Relaxed structures from a DFT study of a Si dangling bond (backed by two Ge and one Si) near the interface of HfO2/SiO2 on Si0.75Ge0.25(001) strained to Si

They can include metastable forms and reference structures, such as a clean host or a free molecule. Learned potentials proposed many of the starting structures, and made any amorphous part.

A reaction's end (Ge22H4Hf33O130Si100), relaxed in HSE06:
289
Lattice="10.8885 0 0 0 10.8885 0 1.0626 -0.3853 38.1647" pbc="T T T"
O 2.843 2.757 0.107
Si 4.046 3.853 0.24
O 8.313 8.133 0.156
Si 9.478 9.265 0.216
Si 1.597 1.74 0.343
Si 2 7.062 0.301
Si 4.067 9.39 0.294
Si 7.205 6.981 0.416
Si 7.496 1.797 0.507
Si 9.132 3.561 0.509
Si 0.245 8.134 1.512
Si 8.514 0.045 1.646
Ge 2.827 0.053 1.561
Si 5.673 2.77 1.627
Si 3.068 5.505 1.643
Ge 5.584 8.178 1.642
Ge 8.299 5.386 1.749
Ge 0.063 2.747 1.775
Si 4.294 1.372 2.953
Ge 1.554 4.211 3
Si 9.81 6.786 2.97
Si 1.516 9.517 2.983
Ge 7.017 9.612 2.978
Si 6.91 4.088 3.148
Si 4.332 6.8 3.119
Si 9.762 1.286 3.185
Si 5.611 0.038 4.382
Ge 2.927 2.735 4.361
Si 8.343 2.71 4.432
Si 0.199 5.503 4.441
Si 2.91 8.196 4.375
Ge 8.401 8.156 4.351
Si 5.646 5.47 4.523
Si 0.256 10.839 4.478
Si 1.585 1.366 5.807
Si 6.973 1.365 5.756
Si 4.253 4.103 5.789
Si 9.731 4.092 5.782
Si 7.039 6.828 5.828
Si 1.563 6.851 5.757
Si 4.282 9.545 5.772
Si 9.738 9.516 5.778
Ge 8.353 0.001 7.137
Ge 5.607 2.715 7.145
Si 2.964 0.041 7.165
Si 0.205 2.73 7.159
Ge 2.901 5.48 7.163
Si 8.407 5.47 7.171
Ge 11.066 8.144 7.172
Si 5.654 8.193 7.166
Si 9.734 1.369 8.524
Si 1.538 4.102 8.547
Ge 6.995 4.118 8.539
Si 4.314 6.818 8.543
Ge 1.566 9.566 8.54
Si 4.288 1.368 8.587
Si 9.72 6.795 8.599
Si 7.004 9.533 8.561
Si 5.687 0.025 9.93
Si 11.031 0 9.906
Ge 8.354 2.697 9.947
Si 2.943 2.792 9.897
Si 11.092 5.444 9.947
Si 5.626 5.467 9.94
Si 8.356 8.181 9.938
Ge 2.959 8.174 9.953
Si 1.547 1.394 11.124
Si 9.698 4.112 11.28
Si 1.557 6.803 11.322
Si 6.978 6.828 11.279
Si 9.69 9.541 11.345
Si 4.371 9.56 11.284
Si 6.995 1.339 11.393
Si 4.303 4.112 11.351
Ge 2.953 0.106 12.499
Ge 11.05 2.654 12.539
Si 2.975 5.535 12.696
Ge 8.327 5.474 12.683
Ge 5.679 8.187 12.743
Si 11.089 8.176 12.672
Si 8.331 -0.029 12.79
Si 5.653 2.729 12.753
Ge 1.56 4.071 13.873
Si 1.64 9.59 13.863
Si 4.281 1.328 14.068
Si 9.76 1.312 14.058
Si 6.976 4.1 14.147
Si 9.735 6.848 14.068
Si 4.234 6.907 14.182
Ge 7.031 9.517 14.342
Si 2.633 2.498 15.222
Si 10.905 5.205 15.216
Si 0.541 0.171 15.284
Si 8.698 2.963 15.307
Si 3.254 8.767 15.338
Si 5.84 5.753 15.442
Si 5.048 10.412 15.384
Si 8.249 7.827 15.623
O 1.56 1.371 15.717
O 9.801 4.097 15.771
O 7.061 6.745 15.875
H 0.774 5.809 16.33
O 8.16 2.198 16.647
O 3.05 3.293 16.572
O 11.19 10.244 16.692
H 5.284 -0.05 16.793
O 2.474 8.653 16.81
O 5.127 5.393 16.863
O 8.897 8.065 17.118
Si 1.276 9.364 17.664
Si 7.857 2.711 18.15
Si 2.583 3.378 18.115
O 6.466 3.532 18.058
O 1.064 3.981 18.231
O 10.041 5.913 18.166
Si 5.312 4.64 18.27
Si 9.791 7.5 18.356
O 11.22 8.253 18.362
O 9.22 3.474 18.629
O 2.663 1.905 18.744
O 3.821 4.213 18.777
Si 10.498 4.487 18.804
O 1.959 10.266 18.821
O 7.471 1.491 19.111
O 5.94 5.562 19.445
Si 2.053 0.752 19.675
O 9.02 7.747 19.789
O 11.436 1.252 20.045
O 6.656 10.073 20.13
Si 7.523 0.543 20.404
O 10.707 4.711 20.377
O 9.113 0.247 20.614
O 2.914 0.574 21.023
Si 6.371 5.183 20.962
Si 10.379 1.021 21.216
O 7.811 4.528 21.247
Si 9.19 7.981 21.386
Hf 5.988 8.792 21.453
O 5.264 4.161 21.594
O 6.364 6.654 21.662
O 7.054 1.21 21.79
O 3.236 5.76 21.832
O 10.348 8.94 21.782
Hf 9.701 4.455 21.987
O 4.146 8.227 22.044
O 10.024 2.405 22.058
O 9.306 6.567 22.229
O 7.841 8.551 22.197
O 2.841 3.147 22.331
O 1.55 7.706 22.313
Si 3.875 4.37 22.355
O 11.037 0.274 22.496
Si 3.009 7.189 22.534
O 5.409 10.253 22.735
Hf 3.125 1.035 22.932
O 11.266 4.8 23.31
Hf 0.692 9.234 23.294
O 2.589 9.958 23.444
Hf 7.566 6.629 23.485
Hf 6.569 0.845 23.681
O 4.88 1.931 23.732
O 1.576 1.818 23.881
O 3.83 4.599 24.009
O 6.46 5.005 23.987
Hf 10.428 1.541 24.111
O 8.844 4.861 24.106
O 8.397 1.98 24.162
O 3.34 7.21 24.206
O 5.871 7.603 24.209
Hf 1.834 3.828 24.337
Hf 4.437 9.191 24.287
O 11.452 7.826 24.823
Hf 10.414 6.029 24.889
O 8.717 7.434 24.942
O 10.633 10.61 24.896
O 6.212 10.152 25.052
O 3.704 0.327 25.231
Hf 7.489 3.603 25.177
Hf 5.032 5.913 25.152
O 10.996 3.06 25.42
O 1.365 5.481 25.616
O 6.564 1.674 25.685
Hf 4.527 2.183 25.866
O 2.704 3.003 26.052
O 5.574 4.003 26.093
Hf 2.147 7.312 26.171
O 3.7 8.769 26.186
O 6.689 6.263 26.491
O 3.744 6.021 26.67
O 8.602 9.761 26.681
O 9.778 5.991 26.766
Hf 6.819 -0.251 26.913
Hf 8.293 7.574 26.942
O 1.451 0.767 27.02
O 1.274 9.115 27.034
Hf 10.521 10.422 26.95
O 7.977 3.747 27.071
Hf 3.013 10.464 27.073
O 9.923 1.45 27.205
Hf 0.93 2.705 27.32
O 4.685 0.893 27.509
O 6.499 8.818 27.722
Hf 6.503 4.912 28.059
O 1.933 6.894 28.228
O 9.968 7.926 28.181
O 7.254 1.133 28.341
O 10.379 3.907 28.361
Hf 8.866 2.491 28.541
O 2.235 3.777 28.481
O 4.902 3.674 28.632
Hf 3.371 5.462 28.653
O 8.018 6.167 28.706
Hf 9.95 5.851 28.906
O 5.21 6.391 29.006
O 2.766 9.709 29.036
O 10.615 10.32 29.03
Hf 0.824 8.503 29.137
Hf 5.589 1.875 29.362
O 0.915 1.861 29.521
O 7.291 3.457 29.57
Hf 5.763 8.328 29.552
O 5.399 10.477 29.81
O 3.725 1.5 30.059
O 11.058 6.928 30.272
O 9.26 1.861 30.428
Hf 2.351 2.962 30.363
O 2.888 5.097 30.537
O 7.374 8.209 30.537
Hf 10.887 0.476 30.743
Hf 3.604 10.358 30.684
O 9.538 4.636 30.916
O 0.896 9.348 31.045
O 4.41 8.475 31.058
O 5.85 2.484 31.406
Hf 7.924 3.229 31.56
O 1.942 0.835 31.762
O 1.061 3.676 31.825
Si 10.58 4.483 32.13
Si 7.711 8.399 32.102
O 3.508 3.378 32.222
O 7.071 4.912 32.247
Hf 11.158 7.854 32.303
O 9.877 0.088 32.438
O 2.396 7.203 32.421
O 9.169 7.837 32.359
O 7.464 9.942 32.485
Hf 2.514 5.177 32.618
Si 4.826 2.588 32.674
O 7.812 1.696 32.795
O 11.239 5.8 32.775
O 6.506 7.58 32.917
O 3.211 9.83 32.861
O 4.247 1.109 33.039
Si 8.41 0.238 33.089
O 4.732 5.943 33.105
Hf 4.054 7.943 33.124
Si 2.74 0.463 33.151
O 9.773 3.573 33.239
Si 6.379 5.931 33.254
O 5.424 3.298 34.014
O 11.184 8.7 34.098
O 1.918 0.773 34.467
O 2.441 5.191 34.579
O 8.264 0.053 34.711
O 7.187 5.834 34.666
Si 9.983 3.417 34.898
O 3.42 7.598 34.979
O 11.509 2.869 35.242
O 8.796 2.483 35.428
O 9.627 4.891 35.44
O 9.264 7.445 35.412
O 3.485 2.515 35.497
Si 5.109 2.773 35.54
Si 10.758 8.12 35.531
Si 1.954 1.94 35.6
Si 8.486 6.044 35.628
Si 2.444 6.437 35.602
Si 7.806 1.224 35.722
O 6.196 1.55 35.665
O 11.828 6.966 35.886
O 5.44 3.758 36.798
O 10.812 9.187 36.785
O 1.866 1.242 37.057
O 2.848 5.865 37.071
O 7.867 5.977 37.126
O 8.113 0.766 37.229
H 5.782 9.58 37.254
H 10.684 3.608 37.352
O 4.011 7.915 37.987

A reaction's end (Ge22H4Hf33O130Si100), relaxed in HSE06:
289
Lattice="10.8885 0 0 0 10.8885 0 1.0626 -0.3853 38.1647" pbc="T T T"
O 2.859 2.733 0.079
Si 9.204 3.633 0.147
O 8.336 8.104 0.102
Si 4.056 3.833 0.247
Si 1.989 7.075 0.35
Si 9.491 9.24 0.262
Si 4.071 9.374 0.295
Si 1.599 1.734 0.364
Si 7.59 1.889 0.497
Si 7.23 6.955 0.453
Ge 2.835 0.043 1.565
Si 8.514 0.065 1.622
Si 5.704 2.763 1.614
Si 3.062 5.484 1.642
Si 0.246 8.129 1.568
Ge 5.598 8.174 1.643
Ge 10.868 2.797 1.665
Ge 8.358 5.287 1.668
Si 4.311 1.371 2.937
Ge 1.518 4.176 2.958
Si 9.784 6.739 2.955
Si 1.53 9.525 3.004
Ge 7.031 9.618 2.965
Si 9.788 1.304 3.139
Si 6.927 4.099 3.118
Si 4.333 6.793 3.109
Ge 2.918 2.727 4.331
Ge 8.399 8.14 4.333
Si 5.621 0.038 4.371
Si 8.351 2.706 4.395
Si 0.202 5.486 4.424
Si 2.917 8.186 4.375
Si 0.252 -0.035 4.467
Si 5.653 5.462 4.505
Si 6.986 1.367 5.736
Si 1.562 6.837 5.743
Si 1.589 1.365 5.797
Si 4.249 4.096 5.761
Si 9.731 4.08 5.764
Si 7.036 6.823 5.816
Si 4.292 9.542 5.762
Si 9.739 9.509 5.755
Ge 8.356 -0.005 7.119
Si 0.207 2.726 7.148
Ge 5.608 2.711 7.121
Ge 2.904 5.47 7.147
Si 2.968 0.038 7.152
Si 8.41 5.463 7.153
Ge 11.067 8.139 7.152
Si 5.658 8.189 7.158
Si 9.736 1.361 8.51
Si 1.539 4.098 8.536
Ge 6.994 4.113 8.521
Si 4.314 6.811 8.529
Si 7.009 9.532 8.549
Ge 1.568 9.56 8.524
Si 4.294 1.365 8.572
Si 9.721 6.79 8.583
Si 5.69 0.023 9.918
Si 11.035 -0.006 9.892
Ge 8.354 2.692 9.93
Si 2.946 2.787 9.883
Si 11.094 5.441 9.934
Si 5.629 5.462 9.926
Ge 2.96 8.168 9.939
Si 8.36 8.178 9.925
Si 1.55 1.389 11.111
Si 4.306 4.108 11.338
Si 9.699 4.107 11.265
Si 1.558 6.8 11.311
Si 6.981 6.824 11.265
Si 9.694 9.537 11.334
Si 4.372 9.556 11.271
Si 6.998 1.336 11.382
Ge 2.956 0.102 12.488
Ge 11.052 2.65 12.525
Si 5.655 2.725 12.742
Si 2.978 5.53 12.685
Ge 8.33 5.472 12.67
Ge 5.681 8.182 12.731
Si 11.092 8.174 12.663
Si 8.335 -0.032 12.779
Ge 1.56 4.067 13.862
Si 1.643 9.588 13.855
Si 9.763 1.311 14.049
Si 4.284 1.325 14.057
Si 6.98 4.098 14.134
Si 9.737 6.844 14.059
Si 4.237 6.903 14.172
Ge 7.033 9.514 14.329
Si 2.635 2.495 15.21
Si 10.906 5.202 15.205
Si 0.545 0.171 15.274
Si 8.701 2.964 15.296
Si 3.258 8.764 15.328
Si 5.845 5.751 15.43
Si 5.051 10.409 15.373
Si 8.249 7.826 15.612
O 1.565 1.369 15.717
O 9.804 4.095 15.772
O 7.063 6.743 15.876
H 0.773 5.804 16.323
O 8.16 2.203 16.642
O 3.053 3.291 16.565
O 11.193 10.246 16.687
H 5.287 -0.054 16.783
O 2.479 8.652 16.807
O 5.136 5.386 16.857
O 8.895 8.063 17.114
Si 1.279 9.364 17.653
Si 7.863 2.711 18.143
Si 2.588 3.379 18.103
O 6.469 3.529 18.076
O 1.069 3.981 18.232
O 10.043 5.915 18.17
Si 5.314 4.639 18.264
Si 9.793 7.503 18.347
O 11.222 8.256 18.36
O 9.223 3.473 18.633
O 2.665 1.907 18.742
O 3.824 4.213 18.773
Si 10.502 4.487 18.795
O 1.958 10.263 18.819
O 7.487 1.486 19.107
O 5.936 5.563 19.446
Si 2.051 0.752 19.661
O 9.027 7.749 19.789
O 11.435 1.254 20.04
O 6.659 10.075 20.133
Si 7.526 0.546 20.402
O 10.71 4.709 20.374
O 9.113 0.244 20.631
O 2.909 0.577 21.017
Si 6.367 5.181 20.958
Si 10.385 1.022 21.214
O 7.808 4.534 21.256
Si 9.191 7.98 21.384
Hf 5.99 8.788 21.443
O 5.263 4.159 21.598
O 6.355 6.651 21.666
O 7.05 1.216 21.786
O 3.236 5.763 21.837
O 10.34 8.944 21.797
Hf 9.703 4.458 21.977
O 10.027 2.405 22.061
O 4.148 8.23 22.065
O 9.31 6.568 22.233
O 7.837 8.543 22.194
O 2.835 3.153 22.333
O 1.55 7.71 22.319
Si 3.873 4.371 22.356
O 11.053 0.28 22.494
Si 3.008 7.19 22.541
O 5.421 10.245 22.735
Hf 3.115 1.038 22.919
O 11.264 4.803 23.313
Hf 0.693 9.239 23.295
O 2.592 9.964 23.447
Hf 7.563 6.624 23.479
Hf 6.568 0.847 23.672
O 4.873 1.924 23.728
O 1.577 1.824 23.888
O 3.83 4.597 24.013
O 6.457 5.002 23.997
Hf 10.428 1.548 24.103
O 8.841 4.861 24.112
O 8.396 1.98 24.163
O 3.336 7.206 24.215
O 5.87 7.597 24.218
Hf 1.832 3.832 24.338
Hf 4.44 9.189 24.282
O 11.45 7.83 24.828
Hf 10.411 6.032 24.886
O 8.711 7.433 24.944
O 10.632 10.617 24.894
O 6.21 10.153 25.055
O 3.701 0.328 25.242
Hf 7.489 3.603 25.179
Hf 5.03 5.913 25.157
O 10.992 3.063 25.423
O 1.361 5.484 25.619
O 6.56 1.676 25.682
Hf 4.523 2.183 25.859
O 2.702 3.008 26.058
O 5.573 4.004 26.105
Hf 2.144 7.315 26.172
O 3.698 8.771 26.188
O 6.683 6.272 26.505
O 3.741 6.022 26.678
O 8.604 9.761 26.681
O 9.773 5.995 26.769
Hf 6.822 -0.245 26.909
Hf 8.291 7.576 26.94
Hf 10.522 10.43 26.944
O 1.452 0.771 27.027
O 1.273 9.119 27.04
O 7.973 3.753 27.077
Hf 3.017 10.468 27.074
O 9.921 1.455 27.207
Hf 0.928 2.709 27.318
O 4.684 0.902 27.513
O 6.501 8.83 27.738
Hf 6.5 4.917 28.064
O 1.924 6.893 28.233
O 9.967 7.923 28.188
O 7.247 1.138 28.342
O 10.373 3.913 28.373
Hf 8.861 2.494 28.542
O 2.227 3.784 28.488
O 4.895 3.692 28.648
Hf 3.371 5.465 28.654
O 8.017 6.168 28.72
Hf 9.948 5.856 28.903
O 5.203 6.407 29.02
O 2.77 9.706 29.044
O 10.614 10.32 29.027
Hf 0.825 8.508 29.133
Hf 5.583 1.881 29.362
O 0.904 1.866 29.52
O 7.289 3.462 29.573
Hf 5.766 8.341 29.565
O 5.392 10.482 29.824
O 3.713 1.504 30.049
O 11.047 6.934 30.286
O 9.255 1.859 30.426
Hf 2.337 2.96 30.364
O 2.874 5.105 30.543
O 7.37 8.231 30.564
Hf 10.873 0.48 30.738
Hf 3.596 10.374 30.691
O 9.534 4.621 30.974
O 0.893 9.346 31.044
O 4.414 8.485 31.088
O 5.844 2.475 31.403
Hf 7.914 3.239 31.561
O 1.93 0.839 31.753
O 1.06 3.675 31.846
Si 7.705 8.409 32.132
O 3.512 3.381 32.213
Si 10.575 4.467 32.191
O 7.029 4.917 32.232
Hf 11.148 7.844 32.275
O 9.874 0.076 32.434
O 2.389 7.199 32.408
O 9.166 7.841 32.383
O 7.463 9.943 32.545
Hf 2.514 5.167 32.6
Si 4.823 2.579 32.675
O 7.821 1.703 32.781
O 11.25 5.802 32.798
O 6.501 7.578 32.939
O 3.177 9.83 32.868
O 4.23 1.098 33.014
Si 8.419 0.254 33.108
O 4.71 5.962 33.146
Hf 4.028 7.959 33.111
Si 2.716 0.47 33.151
O 9.793 3.598 33.331
Si 6.362 5.928 33.258
O 5.418 3.286 34.013
O 11.201 8.683 34.109
O 1.893 0.775 34.46
O 2.449 5.149 34.588
O 8.316 0.114 34.732
O 7.189 5.797 34.66
Si 9.995 3.432 35.01
O 3.29 7.632 34.985
O 11.524 2.867 35.264
O 8.701 2.589 35.426
O 9.193 7.484 35.403
O 3.478 2.507 35.479
O 9.714 4.996 35.465
Si 10.662 8.172 35.509
Si 1.957 1.916 35.628
Si 5.101 2.762 35.55
Si 2.474 6.387 35.589
O 6.18 1.533 35.661
H 11.079 5.948 35.72
Si 8.44 6.058 35.656
O 11.652 6.765 35.747
Si 7.801 1.264 35.754
O 5.43 3.763 36.789
O 10.912 9.103 36.799
O 1.912 1.166 37.048
O 2.716 5.919 37.096
O 7.838 5.988 37.137
O 8.131 0.802 37.24
H 5.771 9.557 37.241
O 4.024 7.883 37.971
